Relaxed structures from a DFT study of La in place of Zr at the 180° domain wall on (010) in polar orthorhombic (Pca21) ZrO2

They can include metastable forms and reference structures, such as a clean host or a free molecule. Learned potentials proposed many of the starting structures, and made any amorphous part.

The defect with the wall at one place (LaO176Zr87, charge -1), relaxed in r2SCAN+rVV10:
264
Lattice="5.0826 5.2714 0 -5.0826 5.2714 0 0.0003 -0.0006 55.8337" pbc="T T T"
O -1.3 1.556 0.065
O -3.843 6.331 0.071
O 1.239 6.331 0.071
O -1.3 6.828 0.065
Zr 0.007 2.647 1.256
Zr -2.524 5.252 1.257
Zr 2.559 5.252 1.257
Zr 0.007 7.918 1.256
O 1.278 1.641 2.532
O -1.267 3.674 2.531
O -3.809 4.241 2.53
O 1.274 4.241 2.53
O -1.262 6.274 2.527
O 3.821 6.274 2.527
O 1.278 6.912 2.532
O -1.267 8.946 2.531
Zr -2.551 2.665 3.808
Zr 2.532 2.664 3.808
Zr 0.001 5.267 3.81
Zr 0.001 10.538 3.81
O -1.23 1.584 4.99
O -3.773 6.359 4.995
O 1.31 6.359 4.995
O -1.23 6.855 4.99
O 1.38 3.765 5.137
O -1.161 4.179 5.142
O 3.922 4.179 5.142
O 1.38 9.037 5.137
Zr 0.092 2.547 6.286
Zr -2.444 5.403 6.287
Zr 2.639 5.403 6.287
Zr 0.092 7.819 6.286
O -0.709 0.773 7.31
O 1.834 1.914 7.308
O -0.709 6.045 7.31
O 1.834 7.186 7.309
O -0.766 3.429 7.894
O -3.308 4.531 7.894
O 1.775 4.531 7.894
O -0.766 8.7 7.894
Zr -2.506 2.808 8.965
Zr 2.576 2.808 8.965
Zr 0.036 5.154 8.968
Zr 0.036 10.426 8.968
O -1.208 1.468 9.96
O -3.75 6.498 9.96
O 1.332 6.498 9.96
O -1.208 6.74 9.96
O 1.321 3.873 10.314
O -1.221 4.094 10.314
O 3.862 4.093 10.314
O 1.321 9.144 10.314
Zr 0.052 2.51 11.338
Zr -2.488 5.46 11.336
Zr 2.595 5.46 11.336
Zr 0.052 7.781 11.338
O -0.656 0.732 12.318
O 1.886 1.969 12.317
O -0.656 6.003 12.318
O 1.886 7.24 12.318
O -0.671 3.378 13.012
O -3.213 4.597 13.012
O 1.869 4.597 13.012
O -0.671 8.649 13.012
Zr -2.498 2.83 14.035
Zr 2.584 2.83 14.034
Zr 0.044 5.148 14.036
Zr 0.044 10.42 14.036
O -1.209 1.457 15
O -3.751 6.524 15
O 1.332 6.524 15.001
O -1.209 6.728 15
O 1.317 3.893 15.381
O -1.225 4.089 15.381
O 3.857 4.089 15.38
O 1.317 9.164 15.381
Zr 0.047 2.514 16.394
Zr -2.493 5.471 16.393
Zr 2.59 5.471 16.393
Zr 0.047 7.785 16.394
O -0.657 0.739 17.367
O 1.885 1.977 17.367
O -0.658 6.011 17.37
O 1.883 7.247 17.37
O -0.666 3.386 18.063
O -3.209 4.606 18.064
O 1.874 4.605 18.065
O -0.667 8.657 18.062
Zr -2.492 2.833 19.092
Zr 2.591 2.833 19.092
Zr 0.052 5.16 19.093
Zr 0.05 10.433 19.093
O -1.203 1.477 20.059
O -3.743 6.523 20.065
O 1.342 6.518 20.074
O -1.198 6.749 20.068
O 1.319 3.883 20.427
O -1.224 4.115 20.421
O 3.857 4.112 20.416
O 1.317 9.153 20.423
Zr 0.039 2.534 21.464
Zr -2.497 5.465 21.464
Zr 2.587 5.456 21.465
Zr 0.041 7.806 21.463
O -0.723 0.789 22.45
O 1.807 1.944 22.478
O -0.734 6.071 22.491
O 1.799 7.197 22.493
O -0.725 3.452 23.076
O -3.251 4.576 23.071
O 1.822 4.587 23.097
O -0.737 8.71 23.064
Zr -2.456 2.786 24.142
Zr -5.008 5.202 24.144
Zr 2.636 2.78 24.152
Zr 0.081 5.196 24.157
O -1.082 1.569 25.145
O -3.652 6.414 25.227
O -1.116 6.815 25.235
O 1.406 6.424 25.312
O 1.228 9.006 25.33
O 1.265 3.742 25.384
O -1.261 4.2 25.447
O 3.807 4.225 25.397
Zr -0.018 2.654 26.63
Zr 2.516 5.269 26.626
Zr -2.533 5.353 26.605
Zr 0.046 7.885 26.658
O 3.694 6.515 27.723
O 1.327 1.627 27.827
O -3.613 4.086 27.779
O 1.333 4.271 27.898
O -1.272 6.318 27.873
O -1.272 8.905 27.858
O -1.094 3.704 28.023
O 1.18 6.835 28.032
Zr -2.485 2.657 29.143
La 0.016 0.037 29.186
Zr 0.016 5.292 29.211
Zr -2.508 7.9 29.227
O 1.188 3.741 30.346
O -1.294 4.176 30.45
O 3.684 4.032 30.48
O -1.295 6.734 30.463
O 1.309 8.915 30.451
O -1.404 1.527 30.578
O 1.156 6.338 30.653
O -3.784 6.541 30.745
Zr -0.067 2.73 31.684
Zr -2.617 5.113 31.712
Zr 2.439 5.111 31.703
Zr -0.068 7.948 31.676
O 0.695 9.773 32.724
O -1.818 3.339 32.78
O 0.727 4.471 32.762
O -1.814 8.581 32.786
O 0.69 1.867 33.414
O -1.793 5.979 33.356
O 3.261 5.963 33.369
O 0.732 7.118 33.375
Zr -0.045 0.106 34.373
Zr -0.038 5.381 34.388
Zr -2.595 7.721 34.384
Zr 2.507 7.714 34.38
O 1.226 3.807 35.427
O -1.313 4.028 35.426
O 3.766 4.028 35.43
O 1.226 9.073 35.409
O -3.884 6.43 35.795
O 1.199 6.437 35.787
O -1.34 6.657 35.775
O 3.742 6.656 35.782
Zr -0.05 2.747 36.75
Zr -0.05 8.024 36.745
Zr -2.592 5.075 36.751
Zr 2.493 5.076 36.755
O -1.878 3.298 37.78
O 0.664 4.521 37.785
O -1.876 8.571 37.782
O 0.665 9.792 37.782
O 0.651 1.899 38.483
O -1.89 5.929 38.48
O 3.195 5.928 38.484
O 0.652 7.17 38.479
Zr -0.048 0.123 39.45
Zr -0.049 5.396 39.449
Zr 2.491 7.707 39.45
Zr -2.591 7.707 39.451
O 1.225 3.821 40.465
O -1.317 4.012 40.463
O 3.766 4.013 40.464
O 1.225 9.092 40.465
O -3.876 6.453 40.849
O 1.206 6.453 40.849
O -1.335 6.653 40.849
O 3.749 6.652 40.849
Zr -0.047 2.761 41.806
Zr -2.587 5.076 41.807
Zr 2.496 5.076 41.807
Zr -0.047 8.032 41.806
O -1.883 3.304 42.827
O 0.657 4.536 42.827
O -1.883 8.576 42.827
O 0.658 9.807 42.827
O 0.647 1.91 43.535
O -1.895 5.933 43.535
O 3.187 5.933 43.536
O 0.647 7.181 43.535
Zr -0.048 0.132 44.507
Zr -0.048 5.403 44.507
Zr -2.59 7.713 44.508
Zr 2.493 7.713 44.508
O 1.225 3.828 45.513
O -1.317 4.02 45.513
O 3.765 4.02 45.513
O 1.225 9.1 45.513
O -1.329 1.389 45.897
O -3.871 6.46 45.897
O 1.212 6.46 45.897
O -1.329 6.66 45.897
Zr -0.043 2.767 46.863
Zr -2.583 5.084 46.864
Zr 2.499 5.084 46.864
Zr -0.043 8.039 46.863
O -1.87 3.317 47.882
O 0.67 4.538 47.882
O -1.87 8.588 47.882
O 0.67 9.809 47.882
O 0.658 1.911 48.578
O -1.884 5.945 48.578
O 3.199 5.945 48.578
O 0.658 7.183 48.578
Zr -0.049 0.134 49.562
Zr -0.049 5.405 49.562
Zr -2.591 7.726 49.563
Zr 2.491 7.726 49.563
O 1.223 3.821 50.581
O -1.319 4.042 50.581
O 3.764 4.042 50.581
O 1.223 9.093 50.581
O -1.327 1.416 50.935
O -3.869 6.447 50.935
O 1.213 6.447 50.935
O -1.327 6.688 50.935
Zr -0.032 2.76 51.931
Zr -2.572 5.107 51.934
Zr 2.51 5.107 51.934
Zr -0.032 8.032 51.931
O -1.774 3.381 52.999
O -4.316 4.487 52.999
O 0.767 4.487 52.999
O -1.774 8.653 52.999
O 0.714 1.87 53.585
O -1.828 6 53.587
O 3.254 6 53.587
O 0.714 7.142 53.585
Zr -0.086 0.096 54.613
Zr -0.086 5.367 54.613
Zr -2.632 7.782 54.612
Zr 2.45 7.782 54.612
O 1.164 3.735 55.752
O -1.376 4.15 55.757
O 3.706 4.149 55.757
O 1.164 9.006 55.752

The defect with the wall at one place (LaO176Zr87, charge -1), relaxed in r2SCAN+rVV10:
264
Lattice="5.0826 5.2714 0 -5.0826 5.2714 0 0.0003 -0.0006 55.8337" pbc="T T T"
O -1.35 1.57 0.08
O -3.89 6.348 0.079
O 1.192 6.348 0.079
O -1.35 6.842 0.08
Zr -0.036 2.658 1.262
Zr -2.58 5.257 1.262
Zr 2.502 5.257 1.262
Zr -0.036 7.929 1.262
O 1.217 1.639 2.542
O -1.319 3.671 2.54
O -3.859 4.239 2.541
O 1.223 4.239 2.541
O -1.324 6.272 2.542
O 3.759 6.272 2.542
O 1.217 6.91 2.542
O -1.319 8.942 2.54
Zr 2.482 2.652 3.814
Zr -0.062 5.255 3.814
Zr 5.02 5.255 3.814
Zr 2.482 7.923 3.814
O -1.292 1.564 5.003
O -3.832 6.339 5.002
O 1.25 6.339 5.002
O -1.292 6.835 5.003
O 1.325 3.744 5.149
O -1.216 4.159 5.148
O 3.866 4.159 5.148
O 1.325 9.015 5.149
Zr 0.036 2.523 6.292
Zr -2.507 5.378 6.292
Zr 2.576 5.378 6.292
Zr 0.036 7.795 6.292
O 1.772 1.884 7.318
O -0.769 6.015 7.317
O 4.313 6.015 7.317
O 1.772 7.155 7.318
O -0.827 3.397 7.903
O -3.368 4.502 7.903
O 1.714 4.502 7.903
O -0.827 8.668 7.903
Zr -2.57 2.777 8.971
Zr 2.513 2.777 8.971
Zr -0.029 5.122 8.971
Zr -0.029 10.393 8.971
O -1.276 1.433 9.967
O -3.817 6.465 9.967
O 1.265 6.465 9.967
O -1.276 6.704 9.967
O 1.256 3.838 10.322
O -1.285 4.059 10.321
O 3.797 4.059 10.322
O 1.256 9.11 10.322
Zr -0.014 2.473 11.34
Zr -2.556 5.423 11.34
Zr 2.527 5.423 11.34
Zr -0.014 7.745 11.34
O 1.818 1.931 12.322
O -0.723 5.965 12.323
O 4.36 5.965 12.322
O 1.818 7.202 12.323
O -0.739 3.336 13.019
O -3.28 4.559 13.019
O 1.802 4.559 13.02
O -0.739 8.608 13.02
Zr -2.57 2.79 14.038
Zr 2.513 2.79 14.038
Zr -0.029 5.106 14.038
Zr -0.029 10.377 14.038
O -1.285 1.411 15.002
O -3.826 6.484 15.002
O 1.257 6.484 15.002
O -1.284 6.682 15.002
O 1.244 3.852 15.387
O -1.297 4.043 15.387
O 3.785 4.042 15.388
O 1.244 9.123 15.388
Zr -0.026 2.466 16.392
Zr -2.567 5.428 16.393
Zr 2.515 5.428 16.393
Zr -0.026 7.738 16.393
O 1.821 1.936 17.361
O -0.722 5.958 17.363
O 4.363 5.957 17.361
O 1.821 7.208 17.362
O -0.736 3.33 18.073
O -3.278 4.564 18.073
O 1.806 4.563 18.073
O -0.734 8.601 18.074
Zr -2.578 2.792 19.093
Zr 2.505 2.79 19.093
Zr -0.035 5.103 19.093
Zr -0.036 10.376 19.093
O -1.292 1.409 20.04
O -3.83 6.486 20.044
O 1.251 6.485 20.046
O -1.291 6.679 20.051
O 1.233 3.853 20.436
O -1.31 4.043 20.434
O 3.773 4.038 20.432
O 1.234 9.128 20.44
Zr -0.036 2.462 21.445
Zr -2.578 5.429 21.449
Zr 2.511 5.427 21.446
Zr -0.035 7.738 21.444
O 1.81 1.939 22.411
O 4.372 5.943 22.385
O -0.732 5.964 22.418
O 1.815 7.209 22.402
O -0.756 3.345 23.105
O -3.282 4.581 23.137
O 1.792 4.565 23.121
O -0.737 8.603 23.121
Zr -2.602 2.793 24.141
Zr 2.507 2.785 24.147
Zr -0.046 5.091 24.14
Zr -0.053 10.386 24.158
O -1.314 1.411 24.993
O -3.844 6.499 25.142
O 1.227 6.489 25.099
O -1.31 6.662 25.114
O 1.229 3.833 25.479
O -1.307 4.009 25.497
O 3.754 4.033 25.463
O 1.223 9.126 25.512
Zr -0.058 2.46 26.49
Zr -2.555 5.41 26.509
Zr 2.456 5.418 26.486
Zr -0.042 7.724 26.518
O 4.204 6.02 27.296
O -0.725 5.901 27.462
O 1.714 7.126 27.578
O 1.677 1.76 27.66
O -0.842 8.523 28.128
O -3.037 4.413 28.157
O 1.824 4.501 28.177
O -0.634 3.22 28.276
Zr 0.047 5.141 29.203
La -4.989 5.276 29.177
Zr -2.481 2.73 29.254
Zr 2.56 2.765 29.269
O 1.371 6.397 30.32
O -1.119 6.743 30.275
O 1.222 3.812 30.518
O -1.258 4.19 30.529
O -1.246 1.57 30.564
O 3.731 4.062 30.647
O -3.614 6.574 30.606
O 1.341 8.967 30.62
Zr -2.508 5.259 31.744
Zr 2.524 5.365 31.697
Zr -0.056 7.859 31.665
Zr 0.053 2.654 31.762
O 1.362 4.276 33.029
O -1.269 6.335 32.983
O 1.26 6.89 32.983
O -1.187 3.667 33.057
O -3.673 4.317 33.119
O 3.76 6.296 33.102
O -1.099 8.897 33.136
O 1.202 1.639 33.172
Zr -2.529 2.634 34.263
Zr -5.048 5.298 34.294
Zr 0.028 5.282 34.264
Zr -2.488 7.941 34.286
O 1.266 3.728 35.496
O -1.27 4.22 35.503
O 3.806 4.234 35.55
O 1.266 8.973 35.534
O 1.136 6.385 35.626
O -1.402 6.809 35.643
O -1.426 1.567 35.69
O -3.971 6.377 35.752
Zr -0.076 2.752 36.759
Zr -2.626 5.159 36.768
Zr 2.448 5.194 36.767
Zr -0.097 8.03 36.768
O -1.81 3.397 37.838
O 3.254 3.395 37.834
O 0.719 4.535 37.822
O -4.352 4.516 37.856
O -1.802 6.041 38.419
O 3.277 6.03 38.436
O 0.75 7.152 38.408
O 0.72 1.903 38.45
Zr -0.049 5.424 39.442
Zr -2.594 7.773 39.448
Zr 2.496 7.774 39.444
Zr -0.046 0.156 39.451
O 1.214 3.85 40.487
O -1.326 4.081 40.488
O 3.756 4.08 40.49
O 1.216 9.114 40.494
O -1.352 1.444 40.848
O 1.189 6.484 40.836
O -1.349 6.712 40.838
O -3.89 6.485 40.851
Zr -0.061 2.801 41.819
Zr -2.602 5.125 41.82
Zr 2.478 5.129 41.817
Zr -0.063 8.07 41.818
O -1.886 3.353 42.849
O 3.192 3.352 42.845
O 0.653 4.575 42.846
O 0.653 9.844 42.849
O 0.64 1.946 43.543
O -1.899 5.982 43.541
O 3.182 5.98 43.542
O 0.643 7.215 43.54
Zr -0.066 0.17 44.517
Zr -0.066 5.441 44.517
Zr -2.608 7.757 44.516
Zr 2.476 7.756 44.517
O 1.204 3.865 45.528
O -1.337 4.061 45.529
O 3.746 4.061 45.528
O 1.204 9.135 45.529
O -1.353 1.429 45.91
O -3.893 6.497 45.91
O 1.189 6.497 45.909
O -1.352 6.7 45.909
Zr -0.066 2.804 46.874
Zr -2.607 5.121 46.874
Zr 2.475 5.121 46.874
Zr -0.066 8.075 46.874
O -1.895 3.352 47.896
O 3.187 3.352 47.896
O 0.646 4.573 47.896
O 0.646 9.844 47.896
O 0.629 1.945 48.592
O -1.912 5.979 48.591
O 3.17 5.979 48.592
O 0.629 7.216 48.591
Zr -0.081 0.165 49.572
Zr -0.081 5.436 49.572
Zr -2.622 7.758 49.571
Zr 2.461 7.758 49.572
O 1.191 3.851 50.593
O -1.35 4.071 50.593
O 3.733 4.071 50.593
O 1.191 9.123 50.593
O -1.362 1.445 50.949
O -3.904 6.477 50.949
O 1.179 6.477 50.949
O -1.362 6.717 50.949
Zr -0.066 2.788 51.941
Zr -2.608 5.133 51.94
Zr 2.474 5.133 51.94
Zr -0.067 8.06 51.941
O -1.811 3.408 53.011
O 3.272 3.408 53.011
O -4.352 4.513 53.012
O 0.731 4.513 53.012
O 0.67 1.896 53.599
O -1.871 6.025 53.598
O 3.212 6.025 53.598
O 0.67 7.168 53.599
Zr 2.41 2.532 54.62
Zr -0.132 5.387 54.62
Zr 4.95 5.387 54.62
Zr 2.411 7.803 54.62
O 1.123 3.753 55.767
O -1.418 4.164 55.766
O 3.665 4.164 55.766
O 1.123 9.024 55.767

The defect with the wall at one place (LaO176Zr87, charge -1), relaxed in r2SCAN+rVV10:
264
Lattice="5.0826 5.2714 0 -5.0826 5.2714 0 0.0003 -0.0006 55.8337" pbc="T T T"
O -1.339 1.57 0.078
O -3.881 6.347 0.078
O 1.202 6.347 0.078
O -1.339 6.842 0.078
Zr -0.03 2.659 1.262
Zr -2.572 5.258 1.261
Zr 2.51 5.258 1.262
Zr -0.03 7.93 1.262
O 1.223 1.641 2.541
O -1.313 3.672 2.541
O -3.854 4.242 2.541
O 1.228 4.242 2.541
O -1.318 6.274 2.542
O 3.764 6.274 2.542
O 1.223 6.912 2.541
O -1.313 8.943 2.541
Zr 2.484 2.655 3.814
Zr -0.059 5.256 3.814
Zr 5.024 5.256 3.814
Zr 2.484 7.927 3.814
O -1.291 1.567 5.003
O -3.832 6.343 5.002
O 1.25 6.343 5.002
O -1.291 6.838 5.003
O 1.325 3.748 5.149
O -1.216 4.162 5.148
O 3.866 4.162 5.148
O 1.325 9.019 5.149
Zr 0.034 2.528 6.291
Zr -2.508 5.381 6.291
Zr 2.575 5.381 6.291
Zr 0.034 7.799 6.291
O 1.769 1.888 7.317
O -0.772 6.02 7.317
O 4.311 6.02 7.317
O 1.77 7.16 7.317
O -0.831 3.401 7.902
O -3.372 4.507 7.902
O 1.71 4.507 7.902
O -0.831 8.673 7.902
Zr -2.575 2.782 8.97
Zr 2.507 2.782 8.97
Zr -0.034 5.126 8.97
Zr -0.034 10.398 8.97
O -1.282 1.437 9.966
O -3.824 6.47 9.966
O 1.259 6.47 9.966
O -1.282 6.709 9.966
O 1.25 3.844 10.322
O -1.291 4.064 10.321
O 3.791 4.064 10.322
O 1.25 9.115 10.322
Zr -0.022 2.479 11.339
Zr -2.564 5.428 11.339
Zr 2.519 5.428 11.339
Zr -0.022 7.75 11.339
O 1.81 1.936 12.322
O -0.732 5.971 12.322
O 4.351 5.97 12.322
O 1.81 7.207 12.322
O -0.749 3.341 13.019
O -3.29 4.565 13.019
O 1.793 4.565 13.019
O -0.749 8.612 13.02
Zr -2.582 2.796 14.037
Zr 2.501 2.795 14.037
Zr -0.04 5.111 14.037
Zr -0.04 10.382 14.037
O -1.297 1.416 15.001
O -3.839 6.49 15.001
O 1.244 6.49 15.002
O -1.297 6.687 15.002
O 1.231 3.858 15.387
O -1.31 4.048 15.387
O 3.773 4.048 15.388
O 1.231 9.129 15.387
Zr -0.04 2.472 16.391
Zr -2.581 5.434 16.391
Zr 2.502 5.433 16.391
Zr -0.04 7.743 16.391
O 1.807 1.942 17.359
O -0.736 5.963 17.362
O 4.349 5.962 17.36
O 1.807 7.213 17.361
O -0.751 3.335 18.073
O -3.293 4.57 18.073
O 1.791 4.569 18.073
O -0.749 8.605 18.075
Zr -2.596 2.799 19.092
Zr 2.487 2.796 19.092
Zr -0.054 5.108 19.093
Zr -0.054 10.38 19.091
O -1.312 1.413 20.038
O -3.85 6.493 20.04
O 1.231 6.493 20.044
O -1.31 6.683 20.048
O 1.215 3.861 20.436
O -1.329 4.047 20.434
O 3.755 4.041 20.433
O 1.214 9.135 20.44
Zr -0.055 2.466 21.442
Zr -2.599 5.436 21.447
Zr 2.492 5.434 21.443
Zr -0.055 7.743 21.442
O 1.8 1.951 22.399
O 4.36 5.944 22.379
O -0.747 5.967 22.413
O 1.802 7.219 22.395
O -0.772 3.347 23.107
O -3.301 4.591 23.14
O 1.775 4.573 23.124
O -0.752 8.603 23.126
Zr -2.632 2.807 24.139
Zr 2.478 2.796 24.145
Zr -0.073 5.093 24.137
Zr -0.083 10.39 24.16
O -1.352 1.409 24.974
O -3.872 6.52 25.113
O 1.197 6.508 25.08
O -1.339 6.657 25.106
O 1.203 3.856 25.489
O -1.335 4.005 25.496
O 3.724 4.021 25.468
O 1.198 9.154 25.529
Zr -0.08 2.457 26.476
Zr -2.57 5.432 26.498
Zr 2.433 5.437 26.477
Zr -0.062 7.717 26.502
O 4.243 5.973 27.225
O -0.674 5.87 27.421
O 1.77 7.191 27.515
O 1.702 1.815 27.589
O -2.994 4.493 28.208
O 1.847 4.555 28.226
O -0.836 8.461 28.156
O -0.622 3.2 28.297
La 0.007 10.485 29.149
Zr -0.024 5.098 29.215
Zr -2.537 2.773 29.256
Zr 2.5 2.788 29.267
O 1.26 6.47 30.245
O -1.246 6.653 30.214
O -1.335 1.517 30.43
O -3.723 6.607 30.43
O 1.232 3.892 30.614
O -1.253 4.093 30.617
O 3.732 3.954 30.724
O 1.337 9.059 30.682
Zr -2.531 5.406 31.645
Zr 2.509 5.421 31.629
Zr -0.03 7.756 31.597
Zr 0.003 2.534 31.674
O -0.85 6.065 32.726
O 4.217 6.055 32.768
O 1.662 7.09 32.761
O 1.651 1.81 32.851
O -0.772 3.42 33.31
O -3.271 4.499 33.313
O 1.77 4.485 33.281
O -0.715 8.655 33.32
Zr -2.481 2.725 34.303
Zr 2.642 2.752 34.312
Zr -4.982 5.179 34.294
Zr 0.08 5.176 34.308
O -1.201 1.54 35.504
O -3.748 6.376 35.544
O 1.347 6.378 35.495
O -1.192 6.796 35.499
O 1.334 3.713 35.632
O -1.203 4.21 35.642
O 3.881 4.218 35.635
O 1.337 8.969 35.644
Zr 0.013 2.613 36.781
Zr -2.527 5.291 36.792
Zr 2.558 5.302 36.784
Zr 0.007 7.889 36.786
O 1.257 1.613 38.129
O -1.198 3.64 38.116
O -3.741 4.278 38.121
O 1.345 4.282 38.113
O -1.276 6.314 38.107
O 3.806 6.311 38.108
O 1.266 6.882 38.103
O -1.201 8.914 38.111
Zr -2.508 2.636 39.336
Zr -5.046 5.292 39.34
Zr 0.036 5.284 39.334
Zr -2.506 7.909 39.338
O 1.274 3.71 40.567
O -1.267 4.213 40.567
O 3.816 4.214 40.567
O 1.275 8.981 40.569
O -1.4 1.542 40.724
O -3.943 6.38 40.736
O 1.142 6.381 40.72
O -1.4 6.813 40.725
Zr -0.075 2.751 41.821
Zr -2.616 5.169 41.822
Zr 2.465 5.172 41.82
Zr -0.076 8.023 41.82
O -1.807 3.395 42.885
O 3.275 3.395 42.884
O -4.348 4.525 42.887
O 0.734 4.527 42.884
O 0.751 1.889 43.477
O -1.788 6.035 43.475
O 3.295 6.034 43.473
O 0.753 7.157 43.472
Zr -0.035 0.15 44.502
Zr -0.035 5.421 44.501
Zr -2.576 7.771 44.502
Zr 2.506 7.771 44.501
O 1.225 3.841 45.538
O -1.316 4.079 45.538
O 3.766 4.079 45.538
O 1.225 9.112 45.538
O -1.335 1.441 45.888
O -3.875 6.48 45.889
O 1.207 6.48 45.888
O -1.334 6.712 45.888
Zr -0.048 2.795 46.874
Zr -2.59 5.125 46.874
Zr 2.493 5.125 46.874
Zr -0.048 8.067 46.874
O -1.864 3.355 47.902
O 3.218 3.355 47.902
O 0.677 4.565 47.902
O 0.677 9.836 47.902
O 0.662 1.935 48.582
O -1.879 5.985 48.582
O 3.204 5.985 48.582
O 0.663 7.206 48.582
Zr -0.06 0.161 49.569
Zr -0.06 5.432 49.569
Zr -2.601 7.759 49.569
Zr 2.482 7.759 49.569
O 1.209 3.846 50.595
O -1.332 4.073 50.595
O 3.751 4.073 50.595
O 1.209 9.118 50.595
O -1.344 1.446 50.946
O -3.886 6.473 50.946
O 1.197 6.473 50.945
O -1.344 6.717 50.945
Zr -0.05 2.786 51.941
Zr -2.591 5.133 51.94
Zr 2.491 5.133 51.94
Zr -0.05 8.058 51.941
O -1.79 3.41 53.015
O -4.331 4.509 53.015
O 0.752 4.509 53.015
O -1.79 8.681 53.015
O 0.688 1.892 53.596
O -1.853 6.027 53.596
O 3.229 6.027 53.596
O 0.688 7.163 53.596
Zr 2.422 2.532 54.619
Zr -0.12 5.385 54.618
Zr 4.963 5.385 54.618
Zr 2.422 7.804 54.619
O 1.134 3.751 55.768
O -1.407 4.165 55.767
O 3.675 4.165 55.767
O 1.134 9.023 55.768
